Relaxed structures: P-3m1 Sb2Te(0001) on P4/mmm CoPt(100)

5 cells of Sb2Te(0001) on 8 of CoPt(100), with [1-100] along [001]; the film is strained by −0.7% and −0.9% in the plane and +1.5% along its normal. The learned potential PET-MAD placed the film on the substrate, for up to three pairs of terminations. DFT then relaxed up to 6 Å on each side of the interface, with the rest of the substrate held and the rest of the film rigid, and the same atoms of each slab alone.

The interface (40 Co, 40 Pt, 30 Sb and 15 Te atoms), relaxed in r2SCAN+rVV10:
125
Lattice="0 7.4224 0 -10.6875 -3.7112 0 0 0 43.2" pbc="T T F"
Pt -9.352 -1.856 7.176
Pt -6.68 -1.856 7.176
Pt -9.352 1.856 7.176
Pt -6.68 1.856 7.176
Pt -4.008 1.856 7.176
Pt -1.336 1.856 7.176
Pt -4.008 5.567 7.176
Pt -1.336 5.567 7.176
Co -8.016 0 8.512
Co -5.344 0 8.512
Co -2.672 0 8.512
Co 0 0 8.512
Co -8.016 3.711 8.512
Co -5.344 3.711 8.512
Co -2.672 3.711 8.512
Co 0 3.711 8.512
Pt -9.352 -1.856 9.848
Pt -6.68 -1.856 9.848
Pt -9.352 1.856 9.848
Pt -6.68 1.856 9.848
Pt -4.008 1.856 9.848
Pt -1.336 1.856 9.848
Pt -4.008 5.567 9.848
Pt -1.336 5.567 9.848
Co -8.016 0 11.184
Co -5.344 0 11.184
Co -2.672 0 11.184
Co 0 0 11.184
Co -8.016 3.711 11.184
Co -5.344 3.711 11.184
Co -2.672 3.711 11.184
Co 0 3.711 11.184
Pt -9.352 -1.856 12.52
Pt -6.68 -1.856 12.52
Pt -9.352 1.856 12.52
Pt -6.68 1.856 12.52
Pt -4.008 1.856 12.52
Pt -1.336 1.856 12.52
Pt -4.008 5.567 12.52
Pt -1.336 5.567 12.52
Co -8.016 0 13.856
Co -5.344 0 13.856
Co -2.672 0 13.856
Co 0 0 13.856
Co -8.016 3.711 13.856
Co -5.344 3.711 13.856
Co -2.672 3.711 13.856
Co 0 3.711 13.856
Pt -9.348 -1.863 15.18
Pt -6.679 -1.871 15.204
Pt -4.005 1.847 15.192
Pt -9.348 1.857 15.2
Pt -6.678 1.868 15.187
Pt -1.331 1.852 15.187
Pt -4.007 5.574 15.169
Pt -1.331 5.567 15.186
Co -10.686 -0.003 16.467
Co -7.997 -0.002 16.488
Co -5.371 -0.002 16.481
Co -2.659 -0.001 16.471
Co -10.685 3.709 16.502
Co -8.038 3.705 16.506
Co -5.333 3.71 16.495
Co -2.704 3.711 16.46
Pt -9.366 -1.84 17.829
Pt -6.69 1.843 17.845
Pt -4.018 5.555 17.808
Pt -6.686 -1.873 17.881
Pt -9.368 1.823 17.903
Pt -4.02 1.85 17.885
Pt -1.357 1.902 17.855
Pt -1.341 5.552 17.855
Co -2.688 0.027 19.03
Co -0.074 0.015 19.004
Co -2.655 3.727 19.045
Co -8.048 0.011 19.187
Co -5.305 0.019 19.17
Co -7.983 3.674 19.181
Co -5.333 3.68 19.212
Co -0.021 3.737 19.194
Sb -9.617 -2.016 20.54
Sb -3.722 5.561 20.535
Sb -6.681 1.83 20.628
Sb -6.675 -1.752 20.668
Sb -2.481 1.893 20.832
Sb -0.096 5.725 20.846
Sb -4.622 3.065 22.315
Sb -8.653 3.069 22.434
Sb -0.43 3.197 22.486
Sb -2.174 -0.557 22.6
Sb -8.782 0.764 24.596
Sb -4.484 0.768 24.599
Sb -0.192 0.754 24.616
Sb -2.389 4.477 24.61
Sb -6.636 4.452 24.658
Sb -8.768 -1.737 26.183
Sb -6.631 1.974 26.183
Sb -2.356 1.974 26.183
Sb -4.493 5.685 26.183
Sb -0.218 5.685 26.183
Te -6.631 -0.504 28.794
Te -2.356 -0.504 28.794
Te -8.768 3.207 28.794
Te -4.493 3.207 28.794
Te -0.218 3.207 28.794
Sb -8.768 0.734 30.503
Sb -4.493 0.734 30.503
Sb -0.218 0.734 30.503
Sb -6.63 4.445 30.503
Sb -2.355 4.445 30.503
Te -8.767 -1.735 32.442
Te -6.63 1.977 32.442
Te -2.355 1.977 32.442
Te -4.492 5.688 32.442
Te -0.217 5.688 32.442
Sb -6.625 -0.492 34.421
Sb -2.35 -0.492 34.421
Sb -8.763 3.219 34.421
Sb -4.488 3.219 34.421
Sb -0.213 3.219 34.421
Te -8.768 0.743 36.115
Te -4.493 0.743 36.115
Te -0.218 0.743 36.115
Te -6.63 4.455 36.115
Te -2.355 4.455 36.115

The strained slab of P-3m1 Sb2Te(0001) alone (30 Sb and 15 Te atoms), relaxed in r2SCAN+rVV10:
45
Lattice="0 7.4224 0 -10.6875 -3.7112 0 0 0 28.8" pbc="T T F"
Sb -8.772 -1.746 6.742
Sb -6.635 1.966 6.745
Sb -2.36 1.966 6.744
Sb -4.497 5.678 6.742
Sb -0.222 5.679 6.742
Sb -6.634 -0.507 8.275
Sb -2.359 -0.506 8.274
Sb -8.772 3.205 8.274
Sb -4.496 3.207 8.274
Sb -0.222 3.204 8.273
Sb -8.773 0.735 10.598
Sb -4.497 0.735 10.598
Sb -0.223 0.734 10.598
Sb -6.635 4.444 10.598
Sb -2.361 4.445 10.598
Sb -8.774 -1.741 12.127
Sb -6.637 1.97 12.127
Sb -2.362 1.97 12.127
Sb -4.499 5.682 12.127
Sb -0.224 5.682 12.127
Te -6.636 -0.507 14.737
Te -2.361 -0.507 14.737
Te -8.774 3.204 14.737
Te -4.499 3.204 14.737
Te -0.224 3.204 14.737
Sb -8.774 0.73 16.446
Sb -4.499 0.73 16.446
Sb -0.224 0.73 16.446
Sb -6.636 4.441 16.446
Sb -2.361 4.441 16.446
Te -8.773 -1.738 18.385
Te -6.636 1.973 18.385
Te -2.361 1.973 18.385
Te -4.498 5.684 18.385
Te -0.223 5.684 18.385
Sb -6.631 -0.496 20.364
Sb -2.356 -0.496 20.364
Sb -8.769 3.216 20.364
Sb -4.494 3.216 20.364
Sb -0.219 3.216 20.364
Te -8.773 0.74 22.058
Te -4.498 0.74 22.058
Te -0.223 0.74 22.058
Te -6.636 4.451 22.058
Te -2.361 4.451 22.058

The interface (40 Co, 40 Pt, 30 Sb and 15 Te atoms), relaxed in r2SCAN+rVV10:
125
Lattice="0 7.4224 0 -10.6875 -3.7112 0 0 0 43.2" pbc="T T F"
Co -8.016 0 7.107
Co -5.344 0 7.107
Co -2.672 0 7.107
Co 0 0 7.107
Co -8.016 3.711 7.107
Co -5.344 3.711 7.107
Co -2.672 3.711 7.107
Co 0 3.711 7.107
Pt -9.352 -1.856 8.443
Pt -6.68 -1.856 8.443
Pt -9.352 1.856 8.443
Pt -6.68 1.856 8.443
Pt -4.008 1.856 8.443
Pt -1.336 1.856 8.443
Pt -4.008 5.567 8.443
Pt -1.336 5.567 8.443
Co -8.016 0 9.779
Co -5.344 0 9.779
Co -2.672 0 9.779
Co 0 0 9.779
Co -8.016 3.711 9.779
Co -5.344 3.711 9.779
Co -2.672 3.711 9.779
Co 0 3.711 9.779
Pt -9.352 -1.856 11.115
Pt -6.68 -1.856 11.115
Pt -9.352 1.856 11.115
Pt -6.68 1.856 11.115
Pt -4.008 1.856 11.115
Pt -1.336 1.856 11.115
Pt -4.008 5.567 11.115
Pt -1.336 5.567 11.115
Co -8.016 0 12.451
Co -5.344 0 12.451
Co -2.672 0 12.451
Co 0 0 12.451
Co -8.016 3.711 12.451
Co -5.344 3.711 12.451
Co -2.672 3.711 12.451
Co 0 3.711 12.451
Pt -9.352 -1.856 13.787
Pt -6.68 -1.856 13.787
Pt -9.352 1.856 13.787
Pt -6.68 1.856 13.787
Pt -4.008 1.856 13.787
Pt -1.336 1.856 13.787
Pt -4.008 5.567 13.787
Pt -1.336 5.567 13.787
Co -8.024 -0.004 15.117
Co -5.328 -0.001 15.084
Co -2.664 0.003 15.105
Co -0.007 -0.001 15.09
Co -8.009 3.709 15.105
Co -5.344 3.705 15.095
Co -2.683 3.699 15.117
Co -0.003 3.706 15.087
Pt -6.678 -1.844 16.426
Pt -9.352 1.844 16.428
Pt -4.01 5.563 16.437
Pt -1.332 5.56 16.437
Pt -9.35 -1.862 16.451
Pt -6.68 1.835 16.451
Pt -4.01 1.85 16.483
Pt -1.334 1.847 16.478
Co -5.343 -0.006 17.727
Co -10.666 3.704 17.712
Co -8.027 3.717 17.732
Co -5.342 3.694 17.727
Co -2.667 3.672 17.735
Co -0.028 3.69 17.743
Co -7.994 0.006 17.752
Co -2.675 -0.02 17.767
Pt -6.695 -1.861 19.099
Pt -9.347 -1.794 19.134
Pt -9.331 1.857 19.098
Pt -6.68 1.907 19.137
Pt -4.01 5.506 19.094
Pt -1.332 5.515 19.099
Pt -4.002 1.819 19.222
Pt -1.334 1.793 19.221
Sb -5.322 -0.12 20.627
Sb -0.014 7.303 20.627
Sb -2.675 3.952 20.83
Sb -9.18 0.076 21.048
Sb -6.854 3.785 21.048
Sb -2.677 1.196 21.564
Sb -9.011 -2.514 22.643
Sb -7.022 1.199 22.646
Sb -4.755 4.953 22.651
Sb -0.586 4.96 22.651
Sb -6.929 -1.17 24.712
Sb -9.106 2.538 24.71
Sb -4.815 2.576 24.709
Sb -0.53 2.578 24.706
Sb -2.676 6.232 24.789
Sb -9.083 0.045 26.302
Sb -4.808 0.045 26.302
Sb -0.533 0.045 26.302
Sb -6.946 3.757 26.302
Sb -2.671 3.757 26.302
Te -9.083 -2.432 28.912
Te -6.946 1.279 28.912
Te -2.671 1.279 28.912
Te -4.808 4.99 28.912
Te -0.533 4.99 28.912
Sb -6.945 -1.195 30.621
Sb -9.083 2.517 30.621
Sb -4.808 2.517 30.621
Sb -0.533 2.517 30.621
Sb -2.67 6.228 30.621
Te -9.082 0.048 32.56
Te -4.807 0.048 32.56
Te -0.532 0.048 32.56
Te -6.945 3.759 32.56
Te -2.67 3.759 32.56
Sb -9.078 -2.421 34.539
Sb -6.94 1.291 34.539
Sb -2.665 1.291 34.539
Sb -4.803 5.002 34.539
Sb -0.528 5.002 34.539
Te -6.945 -1.185 36.233
Te -9.083 2.526 36.233
Te -4.808 2.526 36.233
Te -0.533 2.526 36.233
Te -2.67 6.237 36.233

The interface (40 Co, 40 Pt, 30 Sb and 15 Te atoms), relaxed in r2SCAN+rVV10:
125
Lattice="0 7.4224 0 -10.6875 -3.7112 0 0 0 43.2" pbc="T T F"
Pt -9.352 -1.856 7.131
Pt -6.68 -1.856 7.131
Pt -9.352 1.856 7.131
Pt -6.68 1.856 7.131
Pt -4.008 1.856 7.131
Pt -1.336 1.856 7.131
Pt -4.008 5.567 7.131
Pt -1.336 5.567 7.131
Co -8.016 0 8.467
Co -5.344 0 8.467
Co -2.672 0 8.467
Co 0 0 8.467
Co -8.016 3.711 8.467
Co -5.344 3.711 8.467
Co -2.672 3.711 8.467
Co 0 3.711 8.467
Pt -9.352 -1.856 9.803
Pt -6.68 -1.856 9.803
Pt -9.352 1.856 9.803
Pt -6.68 1.856 9.803
Pt -4.008 1.856 9.803
Pt -1.336 1.856 9.803
Pt -4.008 5.567 9.803
Pt -1.336 5.567 9.803
Co -8.016 0 11.139
Co -5.344 0 11.139
Co -2.672 0 11.139
Co 0 0 11.139
Co -8.016 3.711 11.139
Co -5.344 3.711 11.139
Co -2.672 3.711 11.139
Co 0 3.711 11.139
Pt -9.352 -1.856 12.475
Pt -6.68 -1.856 12.475
Pt -9.352 1.856 12.475
Pt -6.68 1.856 12.475
Pt -4.008 1.856 12.475
Pt -1.336 1.856 12.475
Pt -4.008 5.567 12.475
Pt -1.336 5.567 12.475
Co -8.016 0 13.811
Co -5.344 0 13.811
Co -2.672 0 13.811
Co 0 0 13.811
Co -8.016 3.711 13.811
Co -5.344 3.711 13.811
Co -2.672 3.711 13.811
Co 0 3.711 13.811
Pt -9.352 -1.858 15.14
Pt -6.682 -1.861 15.134
Pt -4.006 1.848 15.129
Pt -9.353 1.853 15.14
Pt -6.68 1.863 15.131
Pt -1.337 1.858 15.13
Pt -4.007 5.573 15.111
Pt -1.335 5.559 15.132
Co -10.675 -0.003 16.444
Co -8.009 0 16.439
Co -5.363 0.005 16.416
Co -2.653 0 16.41
Co -8.024 3.712 16.433
Co -5.324 3.706 16.415
Co -2.704 3.704 16.419
Co 0.001 7.421 16.444
Pt -4.009 5.582 17.744
Pt -9.334 -1.86 17.825
Pt -6.679 -1.875 17.811
Pt -9.361 1.848 17.826
Pt -4.007 1.819 17.82
Pt -6.661 1.865 17.787
Pt -1.349 1.856 17.788
Pt -1.33 5.548 17.81
Co -10.677 -3.662 18.998
Co -2.641 -0.053 19.04
Co -8.009 0.053 19.005
Co -5.338 3.752 19.035
Co -2.668 3.751 19.013
Co -10.686 -0.056 19.091
Co -5.358 -0.045 19.054
Co -8.016 3.656 19.08
Te -6.221 1.877 20.613
Te -1.805 1.885 20.611
Te -4.015 5.581 20.563
Te -8.294 -1.793 20.747
Te -10.411 1.923 20.749
Sb -4.014 2.86 22.503
Sb -10.422 -0.786 22.613
Sb -6.12 -0.812 22.572
Sb -8.288 2.929 22.626
Sb -1.895 6.604 22.579
Te -10.434 -3.068 24.511
Te -8.284 0.648 24.509
Te -4.013 0.681 24.548
Te -6.128 4.377 24.506
Te -1.899 4.372 24.507
Sb -8.287 -1.819 26.519
Sb -10.424 1.892 26.519
Sb -6.149 1.892 26.519
Sb -1.874 1.892 26.519
Sb -4.012 5.604 26.519
Te -10.425 -0.581 28.229
Te -6.15 -0.581 28.229
Te -1.875 -0.581 28.229
Te -8.287 3.131 28.229
Te -4.012 3.131 28.229
Sb -10.424 -3.057 30.838
Sb -8.287 0.654 30.838
Sb -4.012 0.654 30.838
Sb -6.149 4.365 30.838
Sb -1.874 4.365 30.838
Sb -8.283 -1.816 32.368
Sb -10.421 1.895 32.368
Sb -6.146 1.895 32.368
Sb -1.871 1.895 32.368
Sb -4.008 5.606 32.368
Sb -10.421 -0.577 34.699
Sb -6.146 -0.577 34.699
Sb -1.871 -0.577 34.699
Sb -8.283 3.134 34.699
Sb -4.008 3.134 34.699
Sb -10.422 -3.051 36.227
Sb -8.285 0.66 36.227
Sb -4.01 0.66 36.227
Sb -6.147 4.372 36.227
Sb -1.872 4.372 36.227

The strained slab of P-3m1 Sb2Te(0001) alone (30 Sb and 15 Te atoms), relaxed in r2SCAN+rVV10:
45
Lattice="0 7.4224 0 -10.6875 -3.7112 0 0 0 28.8" pbc="T T F"
Te -8.286 -1.851 6.716
Te -10.424 1.86 6.716
Te -6.149 1.86 6.716
Te -1.874 1.86 6.716
Te -4.011 5.572 6.716
Sb -10.422 -0.615 8.401
Sb -6.147 -0.615 8.401
Sb -1.872 -0.615 8.401
Sb -8.285 3.097 8.401
Sb -4.01 3.097 8.401
Te -10.424 -3.093 10.382
Te -8.287 0.619 10.382
Te -4.011 0.619 10.382
Te -6.149 4.33 10.382
Te -1.874 4.33 10.382
Sb -8.286 -1.857 12.352
Sb -10.423 1.854 12.352
Sb -6.148 1.855 12.352
Sb -1.873 1.854 12.352
Sb -4.011 5.566 12.352
Te -10.424 -0.618 14.062
Te -6.149 -0.618 14.062
Te -1.874 -0.618 14.062
Te -8.286 3.093 14.062
Te -4.011 3.093 14.062
Sb -10.423 -3.095 16.671
Sb -8.286 0.616 16.671
Sb -4.011 0.616 16.671
Sb -6.148 4.328 16.671
Sb -1.873 4.328 16.671
Sb -8.282 -1.854 18.201
Sb -10.42 1.857 18.201
Sb -6.145 1.857 18.201
Sb -1.87 1.857 18.201
Sb -4.007 5.569 18.201
Sb -10.42 -0.615 20.532
Sb -6.145 -0.615 20.532
Sb -1.87 -0.615 20.532
Sb -8.282 3.096 20.532
Sb -4.007 3.096 20.532
Sb -10.421 -3.089 22.06
Sb -8.284 0.623 22.06
Sb -4.008 0.623 22.06
Sb -6.146 4.334 22.06
Sb -1.871 4.334 22.06
